Relaxed crystal structures

Fe8Al2Ge (C2/m), relaxed in r2SCAN:
{"group": "C2/m", "cell": {"a": 12.051, "b": 4.098, "c": 6.2, "beta": 117.98}, "sites": [["Fe", "4i", 0.086, 0, 0.4537], ["Fe", "4i", 0.182, 0, 0.8983], ["Fe", "4i", 0.3605, 0, 0.8255], ["Fe", "4i", 0.4644, 0, 0.2715], ["Al", "4i", 0.2823, 0, 0.3645], ["Ge", "2a", 0, 0, 0]]}

Fe8In2Si (C2/m), relaxed in r2SCAN:
{"group": "C2/m", "cell": {"a": 12.897, "b": 4.14, "c": 5.841, "beta": 109.09}, "sites": [["Fe", "4i", 0.0796, 0, 0.4333], ["Fe", "4i", 0.158, 0, 0.8926], ["Fe", "4i", 0.3526, 0, 0.8594], ["Fe", "4i", 0.4824, 0, 0.2701], ["In", "4i", 0.2908, 0, 0.3537], ["Si", "2a", 0, 0, 0]]}

Fe8In2Sn (C2/m), relaxed in r2SCAN:
{"group": "C2/m", "cell": {"a": 12.739, "b": 4.287, "c": 6.465, "beta": 117.6}, "sites": [["Fe", "4i", 0.0798, 0, 0.4608], ["Fe", "4i", 0.1807, 0, 0.8928], ["Fe", "4i", 0.3598, 0, 0.8402], ["Fe", "4i", 0.4685, 0, 0.2704], ["In", "4i", 0.2849, 0, 0.3646], ["Sn", "2a", 0, 0, 0]]}

Fe8Ga2Si (C2/m), relaxed in r2SCAN:
{"group": "C2/m", "cell": {"a": 12.08, "b": 4.037, "c": 6.102, "beta": 116.79}, "sites": [["Fe", "4i", 0.0874, 0, 0.4472], ["Fe", "4i", 0.1786, 0, 0.9001], ["Fe", "4i", 0.3605, 0, 0.8231], ["Fe", "4i", 0.4641, 0, 0.2663], ["Ga", "4i", 0.2847, 0, 0.3595], ["Si", "2a", 0, 0, 0]]}

Fe8Ga2Ge (C2/m), relaxed in r2SCAN:
{"group": "C2/m", "cell": {"a": 12.145, "b": 4.092, "c": 6.173, "beta": 117.56}, "sites": [["Fe", "4i", 0.0872, 0, 0.4534], ["Fe", "4i", 0.1807, 0, 0.9002], ["Fe", "4i", 0.3577, 0, 0.8194], ["Fe", "4i", 0.4646, 0, 0.2673], ["Ga", "4i", 0.2862, 0, 0.3607], ["Ge", "2a", 0, 0, 0]]}

Fe8Ga2Sn (C2/m), relaxed in r2SCAN:
{"group": "C2/m", "cell": {"a": 12.391, "b": 4.176, "c": 6.339, "beta": 119.08}, "sites": [["Fe", "4i", 0.0876, 0, 0.4671], ["Fe", "4i", 0.1842, 0, 0.8996], ["Fe", "4i", 0.3503, 0, 0.807], ["Fe", "4i", 0.4654, 0, 0.2677], ["Ga", "4i", 0.2888, 0, 0.3586], ["Sn", "2a", 0, 0, 0]]}
